Crystal record: Mg3CuZn2CdSi2 (Amm2)

This crystal was derived from Sc3CuZn3Si2 (P-62m; itself a constructed crystal) by replacing 33.3% of the Zn by Cd in an ordered pattern, then replacing Sc by Mg.

Method
VASP relaxed the cell in r2SCAN, with PBE PAW potentials (Mg, Si, Cu, Zn, Cd), a 500 eV cutoff, Gaussian smearing of 0.1 eV. A copy was also relaxed with the machine-learned potential PET-MAD-S 1.6.

Computing times, on virtual CPUs of a shared Intel Xeon server
Method | k-points | One run
r2SCAN (VASP) | 6×6×8 | not given
r2SCAN (GPAW) | 6×6×8 | 3.3 min on 8 CPUs
PET-MAD-S 1.6 | n/a | under 1 s on 1 CPU
One run is the wall time to compute the 9-atom cell from scratch, at fixed geometry with those k-points, plus any analysis of its bands, orbitals and charges, which differs between methods.

The density of states is a broadened average over interpolated bands, and can be 20% or more from the value at the Fermi level itself.

Properties
Method | Formation energy (eV/atom) | Volume per atom (Å³) | Bulk modulus (GPa) | Density of states at E_F (states/eV per atom)
r2SCAN | −0.035 | 17.15 | n/a | 0.29
PET-MAD-S 1.6 | −0.051 | 17.07 | 73 | n/a

It has no band gap in r2SCAN.

Stability
At 0 K, PET-MAD-S 1.6 finds no imaginary vibration in a supercell of 72 atoms.

Structure
The crystal is orthorhombic (Amm2). Its primitive cell in extended XYZ format, in Å:
9
Lattice="6.54 -0.1457 0 -3.3962 5.8823 0 0 0 4.0641" pbc="T T T"
Si 3.109 1.861 2.032
Si -0.022 3.974 2.032
Mg -2.001 3.465 0
Mg 3.756 -0.04 0
Mg 1.301 2.464 0
Cu -3.336 5.779 0
Cd -0.828 1.435 2.032
Zn -1.78 5.761 2.032
Zn 2.441 4.276 2.032